Relaxed structures from a DFT study of cyclo[CCHCHCHCH] adsorbed on Ru(10-11)

They can include metastable forms and reference structures, such as a clean host or a free molecule. Learned potentials proposed many of the starting structures, and made any amorphous part.

A slab (C5H4Ru56), relaxed in rev-vdW-DF2 with the first 28 atoms held:
65
Lattice="9.7555 0 0 -4.8777 9.4871 0 0 0 22.5" pbc="T T F"
Ru 3.493 0 6
Ru 8.371 1.355 6
Ru 3.493 2.711 6
Ru -1.385 4.066 6
Ru 3.493 5.421 6
Ru -1.385 6.777 6
Ru 3.493 8.132 6
Ru 0.866 0 6.343
Ru 5.743 1.355 6.343
Ru 0.866 2.711 6.343
Ru 5.744 4.066 6.343
Ru 0.866 5.421 6.343
Ru 5.744 6.777 6.343
Ru 0.866 8.132 6.343
Ru 7.241 0 8.058
Ru 2.363 1.355 8.058
Ru 7.241 2.711 8.058
Ru 2.363 4.066 8.058
Ru -2.515 5.421 8.058
Ru 2.363 6.777 8.058
Ru -2.515 8.132 8.058
Ru 4.614 0 8.401
Ru -0.264 1.355 8.401
Ru 4.614 2.711 8.401
Ru -0.264 4.066 8.401
Ru 4.614 5.421 8.401
Ru -0.264 6.777 8.401
Ru 4.614 8.132 8.401
Ru 1.237 0.009 10.138
Ru 1.215 2.724 10.146
Ru 1.221 5.441 10.138
Ru 1.214 8.136 10.116
Ru 6.087 1.354 10.153
Ru 6.102 4.071 10.152
Ru 6.115 6.783 10.171
Ru 3.461 1.36 10.486
Ru 8.35 2.721 10.491
Ru 3.471 4.077 10.487
Ru -1.415 5.424 10.484
Ru 3.476 6.776 10.478
Ru -1.395 8.133 10.493
Ru 3.475 9.485 10.49
Ru 0.125 1.387 12.135
Ru 5.003 2.691 12.139
Ru 0.126 4.081 12.147
Ru 0.144 6.801 12.146
Ru 5.011 8.168 12.122
Ru 5.034 5.4 12.176
Ru 0.159 9.468 12.152
Ru 2.373 0.071 12.422
Ru 7.215 1.362 12.422
Ru 2.335 2.713 12.416
Ru 7.254 4.004 12.429
Ru 2.307 5.392 12.451
Ru -2.481 6.813 12.544
Ru 2.387 8.169 12.575
C 3.848 7.467 13.858
C 3.942 5.993 14.012
C 5.328 5.653 14.335
C 5.141 8.015 14.266
C 6.11 6.901 14.446
H 3.111 5.401 14.476
H -4.478 8.996 14.724
H 5.61 4.743 14.868
H -2.836 6.973 15.185

A slab (C5H4Ru56), relaxed in rev-vdW-DF2 with the first 28 atoms held:
65
Lattice="9.7555 0 0 -4.8777 9.4871 0 0 0 22.5" pbc="T T F"
Ru 3.493 0 6
Ru 8.371 1.355 6
Ru 3.493 2.711 6
Ru -1.385 4.066 6
Ru 3.493 5.421 6
Ru -1.385 6.777 6
Ru 3.493 8.132 6
Ru 0.866 0 6.343
Ru 5.743 1.355 6.343
Ru 0.866 2.711 6.343
Ru 5.744 4.066 6.343
Ru 0.866 5.421 6.343
Ru 5.744 6.777 6.343
Ru 0.866 8.132 6.343
Ru 7.241 0 8.058
Ru 2.363 1.355 8.058
Ru 7.241 2.711 8.058
Ru 2.363 4.066 8.058
Ru -2.515 5.421 8.058
Ru 2.363 6.777 8.058
Ru -2.515 8.132 8.058
Ru 4.614 0 8.401
Ru -0.264 1.355 8.401
Ru 4.614 2.711 8.401
Ru -0.264 4.066 8.401
Ru 4.614 5.421 8.401
Ru -0.264 6.777 8.401
Ru 4.614 8.132 8.401
Ru 1.204 0.015 10.109
Ru 1.208 2.707 10.118
Ru 6.115 4.077 10.149
Ru 1.238 8.134 10.15
Ru 6.129 1.362 10.167
Ru 1.212 5.423 10.151
Ru 6.092 6.788 10.15
Ru 8.36 0.003 10.486
Ru 3.458 1.359 10.481
Ru 8.357 2.716 10.486
Ru 3.472 4.064 10.484
Ru -1.412 5.425 10.484
Ru 3.469 6.783 10.487
Ru -1.406 8.148 10.484
Ru 0.144 1.355 12.139
Ru 4.987 2.746 12.102
Ru 0.17 4.049 12.138
Ru 5.007 5.444 12.136
Ru 0.133 6.762 12.134
Ru 5.048 8.156 12.14
Ru 0.112 9.455 12.104
Ru 7.256 4.125 12.423
Ru 2.343 5.439 12.425
Ru -2.532 6.764 12.426
Ru 2.384 8.082 12.426
Ru 7.253 1.362 12.545
Ru 2.367 2.732 12.551
Ru -2.513 9.481 12.559
C 5.669 1.348 13.919
C 4.861 0.156 14.22
C 4.813 2.511 14.211
C 3.456 0.566 14.407
C 3.425 2.044 14.398
H 5.186 3.427 14.677
H 0.396 8.738 14.674
H 2.788 0.012 15.082
H 2.732 2.571 15.07

A slab (C5H4Ru56), relaxed in rev-vdW-DF2 with the first 28 atoms held:
65
Lattice="9.7555 0 0 -4.8777 9.4871 0 0 0 22.5" pbc="T T F"
Ru 3.493 0 6
Ru 8.371 1.355 6
Ru 3.493 2.711 6
Ru -1.385 4.066 6
Ru 3.493 5.421 6
Ru -1.385 6.777 6
Ru 3.493 8.132 6
Ru 0.866 0 6.343
Ru 5.743 1.355 6.343
Ru 0.866 2.711 6.343
Ru 5.744 4.066 6.343
Ru 0.866 5.421 6.343
Ru 5.744 6.777 6.343
Ru 0.866 8.132 6.343
Ru 7.241 0 8.058
Ru 2.363 1.355 8.058
Ru 7.241 2.711 8.058
Ru 2.363 4.066 8.058
Ru -2.515 5.421 8.058
Ru 2.363 6.777 8.058
Ru -2.515 8.132 8.058
Ru 4.614 0 8.401
Ru -0.264 1.355 8.401
Ru 4.614 2.711 8.401
Ru -0.264 4.066 8.401
Ru 4.614 5.421 8.401
Ru -0.264 6.777 8.401
Ru 4.614 8.132 8.401
Ru 6.097 1.371 10.148
Ru 6.084 4.069 10.104
Ru 1.232 8.152 10.115
Ru 1.206 0 10.153
Ru 1.22 2.723 10.164
Ru 1.221 5.43 10.162
Ru 6.106 6.772 10.151
Ru 8.35 0.009 10.487
Ru 3.462 1.348 10.478
Ru 8.346 2.731 10.502
Ru 3.477 4.064 10.475
Ru -1.399 5.405 10.514
Ru 3.457 6.781 10.479
Ru -1.392 8.112 10.494
Ru 5.008 0.013 12.137
Ru 0.147 1.337 12.142
Ru 5.031 2.719 12.127
Ru 5.02 5.404 12.126
Ru 5.001 8.127 12.139
Ru 0.134 6.814 12.209
Ru 0.154 4.048 12.286
Ru 7.214 1.335 12.421
Ru 2.41 2.659 12.425
Ru 2.431 5.442 12.435
Ru 2.35 8.153 12.415
Ru -2.533 9.473 12.419
Ru -2.558 6.821 12.461
Ru 7.208 4.037 12.56
C -0.321 5.707 13.805
C -1.748 5.42 14.146
C 0.49 4.603 14.318
C -0.419 3.511 14.549
C -1.799 4.006 14.558
H 1.52 4.659 14.698
H -2.369 6.163 14.69
H -0.135 2.545 14.968
H 7.21 3.592 15.241

A slab (C5H4Ru56), relaxed in rev-vdW-DF2 with the first 28 atoms held:
65
Lattice="9.7555 0 0 -4.8777 9.4871 0 0 0 22.5" pbc="T T F"
Ru 3.493 0 6
Ru 8.371 1.355 6
Ru 3.493 2.711 6
Ru -1.385 4.066 6
Ru 3.493 5.421 6
Ru -1.385 6.777 6
Ru 3.493 8.132 6
Ru 0.866 0 6.343
Ru 5.743 1.355 6.343
Ru 0.866 2.711 6.343
Ru 5.744 4.066 6.343
Ru 0.866 5.421 6.343
Ru 5.744 6.777 6.343
Ru 0.866 8.132 6.343
Ru 7.241 0 8.058
Ru 2.363 1.355 8.058
Ru 7.241 2.711 8.058
Ru 2.363 4.066 8.058
Ru -2.515 5.421 8.058
Ru 2.363 6.777 8.058
Ru -2.515 8.132 8.058
Ru 4.614 0 8.401
Ru -0.264 1.355 8.401
Ru 4.614 2.711 8.401
Ru -0.264 4.066 8.401
Ru 4.614 5.421 8.401
Ru -0.264 6.777 8.401
Ru 4.614 8.132 8.401
Ru 6.115 1.367 10.149
Ru 6.083 6.792 10.111
Ru -3.669 9.484 10.118
Ru 1.212 2.713 10.15
Ru 6.092 4.078 10.15
Ru 1.238 5.424 10.15
Ru 1.251 8.139 10.167
Ru 8.358 0.006 10.486
Ru 3.473 1.354 10.484
Ru 8.344 2.715 10.484
Ru 3.469 4.073 10.487
Ru -1.406 5.438 10.483
Ru 3.483 6.78 10.486
Ru -1.42 8.137 10.481
Ru 4.988 0.037 12.102
Ru 0.171 1.339 12.138
Ru 5.007 2.735 12.136
Ru 0.133 4.051 12.134
Ru 5.048 5.446 12.14
Ru 0.112 6.746 12.102
Ru 5.022 8.133 12.139
Ru 7.257 1.414 12.423
Ru 2.343 2.73 12.424
Ru 7.224 4.054 12.425
Ru 2.384 5.372 12.426
Ru 2.375 8.138 12.546
Ru 2.367 0.022 12.55
Ru -2.512 6.77 12.559
C 0.79 8.125 13.918
C -0.025 6.938 14.219
C -0.059 9.292 14.212
C -1.426 7.355 14.409
C -1.449 8.833 14.402
H 5.198 0.72 14.676
H 0.382 6.029 14.669
H -2.098 6.805 15.084
H -2.141 9.365 15.072

A slab (C5H4Ru56), relaxed in rev-vdW-DF2 with the first 28 atoms held:
65
Lattice="9.7555 0 0 -4.8777 9.4871 0 0 0 22.5" pbc="T T F"
Ru 3.493 0 6
Ru 8.371 1.355 6
Ru 3.493 2.711 6
Ru -1.385 4.066 6
Ru 3.493 5.421 6
Ru -1.385 6.777 6
Ru 3.493 8.132 6
Ru 0.866 0 6.343
Ru 5.743 1.355 6.343
Ru 0.866 2.711 6.343
Ru 5.744 4.066 6.343
Ru 0.866 5.421 6.343
Ru 5.744 6.777 6.343
Ru 0.866 8.132 6.343
Ru 7.241 0 8.058
Ru 2.363 1.355 8.058
Ru 7.241 2.711 8.058
Ru 2.363 4.066 8.058
Ru -2.515 5.421 8.058
Ru 2.363 6.777 8.058
Ru -2.515 8.132 8.058
Ru 4.614 0 8.401
Ru -0.264 1.355 8.401
Ru 4.614 2.711 8.401
Ru -0.264 4.066 8.401
Ru 4.614 5.421 8.401
Ru -0.264 6.777 8.401
Ru 4.614 8.132 8.401
Ru 1.237 0.012 10.149
Ru 1.205 5.437 10.11
Ru 1.209 8.129 10.119
Ru 6.09 1.357 10.15
Ru 1.214 2.723 10.15
Ru 6.115 4.069 10.15
Ru 6.129 6.784 10.167
Ru 3.466 1.359 10.484
Ru 8.347 2.717 10.487
Ru 3.472 4.082 10.484
Ru -1.395 5.424 10.486
Ru 3.458 6.782 10.481
Ru -1.398 8.138 10.486
Ru 3.473 9.485 10.483
Ru 0.129 1.379 12.136
Ru 5.01 2.696 12.134
Ru 0.17 4.09 12.14
Ru 4.99 5.39 12.103
Ru 0.143 6.778 12.139
Ru 4.987 8.168 12.102
Ru 0.17 9.471 12.138
Ru 2.378 0.059 12.423
Ru 7.221 1.374 12.424
Ru 2.346 2.699 12.426
Ru 7.262 4.017 12.426
Ru -2.503 6.783 12.546
Ru 2.365 5.415 12.559
Ru 2.367 8.155 12.55
C 5.667 6.769 13.919
C 4.856 5.58 14.22
C 4.813 7.934 14.211
C 3.453 5.992 14.409
C 3.425 7.47 14.401
H 5.265 4.672 14.67
H 5.188 8.851 14.675
H 2.784 5.439 15.085
H 2.732 7.999 15.072
